Relaxed structures: F-43m BP(111)B on R-3m B6As(0001)

4 cells of BP(111)B on 1 of B6As(0001), with [01-1] along [11-20]; the film is strained by −4.2% and −4.2% in the plane and +1.1% along its normal. The learned potential PET-MAD placed the film on the substrate, for up to three pairs of terminations. DFT then relaxed up to 6 Å on each side of the interface, with the rest of the substrate held and the rest of the film rigid, and the same atoms of each slab alone.

The interface (10 As, 96 B and 36 P atoms), relaxed in r2SCAN+rVV10:
142
Lattice="6.13 0 0 -3.065 5.3088 0 0 0 57.6" pbc="T T F"
B 0 0.933 7.042
B -2.26 4.849 7.037
B 2.264 4.848 7.041
As 3.064 1.768 7.074
B 1.479 0.855 7.932
B 4.652 0.855 7.933
B 3.068 3.601 7.927
B -0.001 1.635 8.59
B -1.648 4.491 8.582
B 1.65 4.491 8.585
As 0.001 3.541 9.075
B 0.955 0.548 9.646
B 5.174 0.55 9.646
B 3.067 4.204 9.642
B 2.111 1.218 10.798
B 4.018 1.218 10.797
B 3.065 2.868 10.796
As 0 3.538 11.46
B 3.065 0.173 11.87
B 1.682 2.568 11.87
B 4.448 2.568 11.87
B 1.682 0.971 12.534
B 4.448 0.971 12.534
B 3.065 3.366 12.534
As 0 0 12.988
B 3.065 0.673 13.611
B 2.116 2.318 13.611
B 4.015 2.318 13.611
B -0.949 2.991 14.753
B 0.949 2.991 14.753
B 0 4.636 14.753
As 0 0 15.376
B 0 1.942 15.83
B -1.383 4.338 15.83
B 1.383 4.338 15.83
B -1.383 2.741 16.494
B 1.383 2.741 16.494
B 0 5.136 16.494
As 3.065 1.77 16.948
B 0 2.443 17.57
B -0.949 4.087 17.57
B 0.95 4.087 17.57
B 0 1.096 18.713
B -2.115 4.761 18.713
B 2.115 4.761 18.713
As 3.065 1.77 19.336
B 1.383 0.798 19.789
B 4.747 0.798 19.789
B 3.065 3.712 19.789
B 0 1.597 20.453
B -1.682 4.51 20.453
B 1.682 4.51 20.453
As 0 3.539 20.895
B 0.949 0.548 21.53
B 5.181 0.548 21.53
B 3.065 4.213 21.53
B 2.107 1.216 22.681
B 4.023 1.216 22.681
B 3.065 2.875 22.682
As 0 3.538 23.279
B 3.065 0.159 23.746
B 1.671 2.574 23.746
B 4.46 2.574 23.746
B 1.619 0.933 24.4
B 4.512 0.934 24.4
B 3.065 3.439 24.401
As -3.065 5.308 25.183
B 3.065 0.744 25.394
B 2.178 2.281 25.394
B 3.952 2.281 25.394
P -1.522 2.658 27.174
P 1.523 2.659 27.174
P 0 5.295 27.173
B 0 3.538 27.878
B 2.091 1.205 28.218
B 4.04 1.205 28.218
B 3.066 2.893 28.219
P 0 3.538 29.916
P 1.565 0.902 30.038
P 4.566 0.902 30.038
P 3.065 3.501 30.038
B 0 1.779 30.66
B -1.523 4.418 30.66
B 1.524 4.418 30.66
B 3.065 1.768 30.815
P 0 1.768 32.663
P 3.065 1.768 32.663
P -1.532 4.422 32.663
P 1.533 4.422 32.663
B 1.533 2.653 33.353
B 4.598 2.653 33.353
B 0 5.307 33.353
B 3.065 5.307 33.353
P 1.533 2.653 35.305
P 4.598 2.653 35.305
P 0 5.307 35.305
P 3.065 5.307 35.305
B 1.533 0.883 35.995
B 4.598 0.883 35.995
B 0 3.538 35.995
B 3.065 3.538 35.995
P 1.533 0.883 37.946
P 4.598 0.883 37.946
P 0 3.538 37.946
P 3.065 3.538 37.946
B 0 1.768 38.637
B 3.065 1.768 38.637
B -1.532 4.423 38.637
B 1.533 4.423 38.637
P 0 1.768 40.588
P 3.065 1.768 40.588
P -1.532 4.422 40.588
P 1.533 4.422 40.588
B 1.533 2.653 41.279
B 4.598 2.653 41.279
B 0 5.307 41.279
B 3.065 5.307 41.279
P 1.533 2.653 43.23
P 4.598 2.653 43.23
P 0 5.307 43.23
P 3.065 5.307 43.23
B 1.533 0.883 43.921
B 4.598 0.883 43.921
B 0 3.538 43.921
B 3.065 3.538 43.921
P 1.56 0.872 45.864
P 4.573 0.872 45.864
P 3.067 3.542 45.908
P 0.001 3.573 45.864
B 0.002 1.772 46.335
B 3.067 1.782 46.613
B -1.54 4.423 46.612
B 1.543 4.422 46.614
P -0.001 1.775 48.182
P 3.065 1.81 48.695
P -1.563 4.41 48.696
P 1.565 4.41 48.697
B 3.065 0.004 48.893
B 0.001 0.188 49.218
B -1.374 2.568 49.215
B 1.374 2.567 49.214
P 0.002 1.774 50.59

The strained slab of F-43m BP(111)B alone (36 B and 36 P atoms), relaxed in r2SCAN+rVV10:
72
Lattice="6.13 0 0 -3.065 5.3088 0 0 0 38.4" pbc="T T F"
P -1.489 2.664 7.326
P 1.49 2.672 7.324
P 0.005 5.255 7.325
B -0.016 3.542 8.314
B 3.954 1.249 8.545
B 2.184 1.248 8.55
B 3.068 2.781 8.551
P -0.005 3.535 10.272
P 1.568 0.9 10.363
P 4.561 0.899 10.361
P 3.063 3.49 10.363
B 0.001 1.771 11.006
B -1.526 4.413 11.008
B 1.525 4.411 11.006
B 3.067 1.761 11.157
P -0.002 1.764 13.003
P 3.063 1.764 13.003
P -1.535 4.418 13.003
P 1.53 4.418 13.003
B 1.53 2.649 13.694
B 4.595 2.649 13.694
B -0.002 5.303 13.694
B 3.063 5.303 13.694
P 1.53 2.649 15.645
P 4.595 2.649 15.645
P -0.002 5.303 15.645
P 3.063 5.303 15.645
B 1.53 0.879 16.336
B 4.595 0.879 16.336
B -0.002 3.534 16.336
B 3.063 3.534 16.336
P 1.53 0.879 18.287
P 4.595 0.879 18.287
P -0.002 3.534 18.287
P 3.063 3.534 18.287
B -0.002 1.764 18.978
B 3.063 1.764 18.978
B -1.535 4.418 18.978
B 1.53 4.418 18.978
P -0.002 1.764 20.929
P 3.063 1.764 20.929
P -1.535 4.418 20.929
P 1.53 4.418 20.929
B 1.53 2.649 21.619
B 4.595 2.649 21.619
B -0.002 5.303 21.619
B 3.063 5.303 21.619
P 1.53 2.649 23.571
P 4.595 2.649 23.571
P -0.002 5.303 23.571
P 3.063 5.303 23.571
B 1.53 0.879 24.261
B 4.595 0.879 24.261
B -0.002 3.534 24.261
B 3.063 3.534 24.261
P 1.558 0.868 26.204
P 4.571 0.868 26.204
P 3.064 3.538 26.248
P -0.001 3.569 26.204
B -0.001 1.768 26.676
B 3.065 1.778 26.954
B -1.542 4.418 26.953
B 1.54 4.418 26.954
P -0.003 1.771 28.523
P 3.063 1.806 29.036
P -1.566 4.406 29.037
P 1.563 4.405 29.038
B 3.063 0 29.233
B -0.002 0.184 29.558
B -1.376 2.564 29.555
B 1.371 2.563 29.555
P -0.001 1.77 30.93
